Relaxed structures: PbZrO3/LaSc0.25Y0.75O3 on BaSnO3(001)

Each layer is strained to the substrate's lattice, and an alloy is one ordered cell. In a superlattice, the layers' middles were held while the interfaces relaxed.

Bulk PbZrO3, strained in its (001) plane, started from a⁻a⁻c⁻ tilts (PbZrO3), relaxed in r2SCAN:
{"group": "C2/c", "cell": {"a": 10.129, "b": 5.842, "c": 5.842, "beta": 124.87}, "sites": [["O", "4e", 0, 0.3068, 0.25], ["O", "8f", 0.2255, 0.0425, 0.1833], ["Pb", "4e", 0, 0.2583, 0.75], ["Zr", "4d", 0.25, 0.25, 0.5]]}

A superlattice of the two layers (11 La, 72 O, 13 Pb, 3 Sc, 8 Y and 13 Zr atoms), relaxed in r2SCAN:
120
Lattice="5.842 0 0 0 5.842 0 0.1139 -0.127 50.3974" pbc="T T T"
Zr 2.872 2.875 0.019
Sc 0.056 5.836 0.039
O 4.186 1.306 0.491
O 4.575 4.197 0.503
La 5.764 2.663 2.026
La 3.006 5.592 2.027
O 0.66 0.235 2.091
O 2.306 3.137 2.063
O 4.083 1.13 3.594
O 4.716 4.048 3.619
Y 2.954 2.898 4.271
Y 5.841 5.828 4.28
O 1.168 1.757 4.913
O 1.798 4.68 4.897
O 3.661 2.595 6.415
La 2.839 0.215 6.478
La 0.119 3.158 6.492
O 5.165 5.527 6.494
O 1.723 4.662 8.042
O 1.161 1.664 8.051
Y 2.962 2.875 8.56
Sc 0.041 5.796 8.56
O 4.202 1.088 9.078
O 4.764 4.086 9.069
O 0.752 0.22 10.624
La 5.808 2.591 10.624
La 3.075 5.532 10.634
O 2.263 3.151 10.693
O 4.127 1.074 12.188
O 4.758 4 12.196
Y 2.983 2.852 12.84
Y 0.062 5.773 12.84
O 1.208 1.703 13.483
O 1.839 4.629 13.492
La 2.892 0.171 15.046
O 3.703 2.552 14.987
La 0.159 3.112 15.056
O 5.214 5.484 15.056
O 1.204 1.61 16.594
O 1.762 4.612 16.598
Y 3 2.818 17.115
Sc 0.074 5.753 17.112
O 4.233 1.032 17.615
O 4.795 4.04 17.636
O 0.774 0.161 19.162
La 5.835 2.557 19.221
O 2.295 3.099 19.241
La 3.1 5.461 19.161
O 4.141 1.049 20.679
O 4.712 3.991 20.784
Y 0.08 5.753 21.328
Y 2.975 2.751 21.38
O 1.001 1.847 21.794
O 1.805 4.555 21.964
La 0.181 3.096 23.519
Pb 2.954 5.687 23.537
O 3.629 2.889 23.601
O 5.468 5.524 23.612
O 1.329 1.616 25.236
O 1.724 4.432 25.213
Zr 0.088 -0.027 25.608
Zr 3.063 2.785 25.593
O 4.697 4.089 25.944
O 4.31 1.184 25.964
Pb 0.073 2.951 27.679
O 2.662 2.985 27.674
Pb 3.061 5.534 27.729
O 0.545 5.593 27.672
O 4.676 4.103 29.428
O 4.323 1.169 29.469
Zr 0.12 -0.073 29.738
Zr 3.038 2.776 29.745
O 1.41 1.523 30.032
O 1.777 4.459 30.051
Pb 0.136 2.946 31.815
O 3.453 2.873 31.806
O 5.577 5.59 31.8
Pb 2.987 5.691 31.803
O 1.377 1.529 33.56
O 1.772 4.45 33.56
Zr 3.035 2.794 33.87
Zr 0.114 5.715 33.87
O 4.298 1.138 34.179
O 4.693 4.059 34.179
O 0.522 -0.079 35.936
Pb 5.916 2.718 35.936
O 2.627 2.842 35.936
Pb 3.075 5.639 35.936
O 4.298 1.138 37.692
O 4.693 4.059 37.692
Zr 3.035 2.794 38.002
Zr 0.114 5.715 38.002
O 1.377 1.529 38.311
O 1.772 4.45 38.311
Pb 2.995 -0.051 40.068
O 3.443 2.746 40.068
Pb 0.154 2.87 40.068
O 5.548 5.667 40.068
O 1.39 1.521 41.849
O 1.783 4.456 41.828
Zr 0.098 -0.095 42.141
Zr 3.041 2.782 42.128
O 4.296 1.136 42.419
O 4.703 4.053 42.41
Pb 5.904 2.939 44.225
O 2.695 2.974 44.218
Pb 2.994 5.528 44.223
O 0.513 5.564 44.216
O 4.314 1.157 46.042
O 4.714 4.058 46.007
Zr 0.106 -0.074 46.317
Zr 3.031 2.757 46.281
O 1.381 1.55 46.532
O 1.807 4.476 46.571
Pb 5.937 3 48.337
O 3.435 2.967 48.374
O 5.615 5.533 48.365
Pb 3.01 5.575 48.354
O 1.293 1.654 50.188
O 1.879 4.556 50.194
